Relaxed crystal structures

BaNb4O11 (P6322), relaxed in HSE06:
{"group": "P6_322", "cell": {"a": 6.312, "c": 12.382}, "sites": [["Ba", "2c", "1/3", "2/3", 0.25], ["Nb", "2d", "1/3", "2/3", 0.75], ["Nb", "6g", 0.6484, 0, 0], ["O", "4f", "1/3", "2/3", 0.0328], ["O", "6g", 0.2393, 0, 0], ["O", "12i", 0.0716, 0.4376, 0.6518]]}

Ba3Te4O11 (P-1), relaxed in HSE06:
{"group": "P-1", "cell": {"a": 7.997, "b": 9.581, "c": 10.151, "alpha": 98.19, "beta": 111.3, "gamma": 102.48}, "sites": [["Ba", "2i", 0.1409, 0.4112, 0.1761], ["Ba", "2i", 0.2841, 0.5414, 0.6269], ["Ba", "2i", 0.3125, 0.0204, 0.1156], ["Te", "2i", 0.047, 0.7565, 0.2811], ["Te", "2i", 0.0694, 0.8717, 0.7041], ["Te", "2i", 0.4471, 0.1984, 0.5394], ["Te", "2i", 0.4691, 0.305, 0.9444], ["O", "2i", 0.0033, 0.0629, 0.1493], ["O", "2i", 0.049, 0.6671, 0.1084], ["O", "2i", 0.0634, 0.6048, 0.3746], ["O", "2i", 0.1563, 0.2778, 0.4111], ["O", "2i", 0.1994, 0.7513, 0.7983], ["O", "2i", 0.2651, 0.3471, 0.8087], ["O", "2i", 0.3277, 0.858, 0.3556], ["O", "2i", 0.3983, 0.3152, 0.0994], ["O", "2i", 0.4081, 0.1022, 0.8839], ["O", "2i", 0.4587, 0.6047, 0.3628], ["O", "2i", 0.4907, 0.2074, 0.3749]]}

InNbO3 (P1), relaxed in HSE06:
{"group": "P1", "cell": {"a": 7.466, "b": 7.508, "c": 7.558, "alpha": 60.3, "beta": 60.16, "gamma": 60.16}, "sites": [["In", "1a", 0.542, 0.502, 0.522], ["In", "1a", 0.9655, 0.5359, 0.5344], ["In", "1a", 0.5329, 0.0148, 0.4279], ["In", "1a", 0.4171, 0.5754, 0.1208], ["Nb", "1a", 0.0212, 0.0413, -0.0583], ["Nb", "1a", 0.5242, 0.0408, -0.0539], ["Nb", "1a", 0.0088, 0.5314, -0.0144], ["Nb", "1a", 0.035, 0.0081, 0.4508], ["O", "1a", 0.959, 0.3399, 0.2663], ["O", "1a", 0.3314, 0.9761, 0.273], ["O", "1a", 0.3359, 0.3343, 0.8933], ["O", "1a", 0.0771, 0.7172, 0.6447], ["O", "1a", 0.7077, 0.1035, 0.6522], ["O", "1a", 0.7118, 0.7134, 0.0163], ["O", "1a", 0.3359, 0.9378, 0.9263], ["O", "1a", 0.9699, 0.3344, 0.8926], ["O", "1a", 0.9619, 0.9678, 0.2731], ["O", "1a", 0.7158, 0.0686, 0.0344], ["O", "1a", 0.0945, 0.7119, 0.0143], ["O", "1a", 0.0803, 0.0931, 0.653]]}

Li5Nb6O18 (P1), relaxed in HSE06:
{"group": "P1", "cell": {"a": 7.497, "b": 8.92, "c": 11.097, "alpha": 105.39, "beta": 95.3, "gamma": 113.47}, "sites": [["Li", "1a", 0, 0, 0], ["Li", "1a", -0.0138, 0.9844, 0.5133], ["Li", "1a", 0.1495, 0.3278, 0.8395], ["Li", "1a", 0.3294, 0.668, 0.6792], ["Li", "1a", 0.318, 0.6536, 0.1835], ["Li", "1a", 0.4874, 0.9903, 0.514], ["Li", "1a", 0.4932, 1.0132, 0.0172], ["Li", "1a", 0.6567, 0.3269, 0.343], ["Li", "1a", 0.8447, 0.6636, 0.6588], ["Li", "1a", 0.8182, 0.6643, 0.1842], ["Nb", "1a", 0.1023, 0.651, 0.3991], ["Nb", "1a", 0.1271, 0.6793, 0.8942], ["Nb", "1a", 0.2658, 0.9861, 0.2277], ["Nb", "1a", 0.2816, 0.0133, 0.7323], ["Nb", "1a", 0.417, 0.3167, 0.5422], ["Nb", "1a", 0.4364, 0.3327, 0.0665], ["Nb", "1a", 0.6116, 0.619, 0.8689], ["Nb", "1a", 0.6036, 0.658, 0.3965], ["Nb", "1a", 0.772, 0.9918, 0.7269], ["Nb", "1a", 0.7727, -0.0003, 0.2475], ["Nb", "1a", 0.9249, 0.3402, 0.0398], ["Nb", "1a", 0.9351, 0.3291, 0.5671], ["O", "1a", -0.0001, 0.9125, 0.6855], ["O", "1a", -0.0066, 0.9136, 0.1949], ["O", "1a", -0.0029, 0.5236, 0.1888], ["O", "1a", 0.011, 0.545, 0.697], ["O", "1a", 0.2496, 0.4179, 0.5737], ["O", "1a", 0.2354, 0.4036, 0.0676], ["O", "1a", 0.2421, 0.7832, 0.5641], ["O", "1a", 0.262, 0.7994, 0.0682], ["O", "1a", 0.2816, 0.8598, 0.3319], ["O", "1a", 0.296, 0.1174, 0.0881], ["O", "1a", 0.2893, 0.1147, 0.5857], ["O", "1a", 0.293, 0.8731, 0.8377], ["O", "1a", 0.324, 0.2084, 0.8604], ["O", "1a", 0.3476, 0.5965, 0.8605], ["O", "1a", 0.333, 0.591, 0.3549], ["O", "1a", 0.3413, 0.203, 0.3609], ["O", "1a", 0.564, 0.0543, 0.7165], ["O", "1a", 0.582, 0.083, 0.2444], ["O", "1a", 0.5834, 0.4576, 0.2348], ["O", "1a", 0.5812, 0.4468, 0.7291], ["O", "1a", 0.6201, 0.5288, 0.5029], ["O", "1a", 0.6216, 0.5435, 1.0096], ["O", "1a", 0.6374, 0.7835, 0.7599], ["O", "1a", 0.621, 0.7804, 0.2518], ["O", "1a", 0.6526, 0.2485, 0.0185], ["O", "1a", 0.6619, 0.247, 0.5279], ["O", "1a", 0.7305, 0.9675, 0.0493], ["O", "1a", 0.6765, 0.8702, 0.5249], ["O", "1a", 0.9074, 0.7364, 0.3907], ["O", "1a", 0.9155, 0.7454, 0.901], ["O", "1a", 0.9236, 0.1256, 0.4116], ["O", "1a", 0.9222, 0.1333, 0.8913], ["O", "1a", 0.8977, 0.1365, 0.1225], ["O", "1a", 0.947, 0.4456, 0.4243], ["O", "1a", 0.9562, 0.1981, 0.6691], ["O", "1a", 0.9773, 0.4602, 0.9202]]}
